Relaxed point defects in ZnMoN2 (P63mc)

Each is one defect in a periodic cell, named by the atoms that it adds and removes. Nearby atoms may have rearranged, and its site needn't be the most stable one. Unless it was free, the lattice is the bulk crystal's, which may come from another functional.

One interstitial Ni atom (Mo18N36NiZn18), relaxed in r2SCAN with the lattice free:
73
Lattice="4.3857 7.5963 0 4.3857 -7.5963 0 0 0 -11.4608" pbc="T T T"
N 4.387 -4.229 -10.192
N 2.924 -1.692 -10.186
N 5.85 -1.692 -10.186
N 1.459 0.843 -10.192
N 4.387 0.842 -10.186
N 7.316 0.843 -10.192
N 2.931 3.376 -10.181
N 5.844 3.376 -10.181
N 4.387 5.898 -10.181
Mo 4.387 -5.912 -8.876
Mo 2.918 -3.38 -8.856
Mo 5.856 -3.38 -8.856
Mo 1.46 -0.854 -8.856
Mo 7.315 -0.854 -8.856
Mo 2.929 1.691 -8.856
Mo 5.846 1.691 -8.856
Mo 4.387 -0.847 -8.846
Mo 4.387 4.217 -8.837
N 4.387 -4.203 -7.64
N 2.922 -1.694 -7.635
N 5.853 -1.694 -7.635
N 1.481 0.83 -7.64
N 4.387 0.845 -7.635
N 7.293 0.83 -7.64
N 2.926 3.373 -7.631
N 5.849 3.373 -7.631
N 4.387 5.904 -7.631
Ni 4.387 -5.912 -6.387
Zn 4.387 -3.802 -5.748
Zn 2.926 -1.691 -5.736
Zn 5.849 -1.691 -5.736
Zn 1.828 0.63 -5.748
Zn 6.946 0.63 -5.748
Zn 4.387 0.84 -5.736
Zn 2.891 3.353 -5.738
Zn 5.884 3.353 -5.738
Zn 4.387 5.945 -5.738
N 4.387 -5.912 -4.424
N 2.921 -3.356 -4.42
N 5.853 -3.356 -4.42
N 1.482 -0.863 -4.42
N 7.293 -0.863 -4.42
N 4.387 -0.847 -4.412
N 2.948 1.676 -4.42
N 5.827 1.676 -4.42
N 4.387 4.217 -4.448
Mo 4.387 -4.232 -3.11
Mo 2.925 -1.692 -3.084
Mo 5.85 -1.692 -3.084
Mo 1.456 0.845 -3.11
Mo 4.387 0.841 -3.084
Mo 7.318 0.845 -3.11
Mo 2.932 3.376 -3.105
Mo 5.843 3.376 -3.105
Mo 4.387 5.898 -3.105
N 4.387 -5.912 -1.906
N 2.916 -3.388 -1.89
N 5.858 -3.388 -1.89
N 1.452 -0.851 -1.89
N 7.323 -0.851 -1.89
N 4.387 -0.847 -1.877
N 2.923 1.697 -1.89
N 5.852 1.697 -1.89
N 4.387 4.217 -1.892
Zn 4.387 -5.912 -0.036
Zn 2.923 -3.381 -0.014
Zn 5.852 -3.381 -0.014
Zn 1.461 -0.849 -0.014
Zn 4.387 -0.847 -0.003
Zn 7.314 -0.849 -0.014
Zn 2.925 1.688 -0.014
Zn 5.849 1.688 -0.014
Zn 4.387 4.217 -0.009
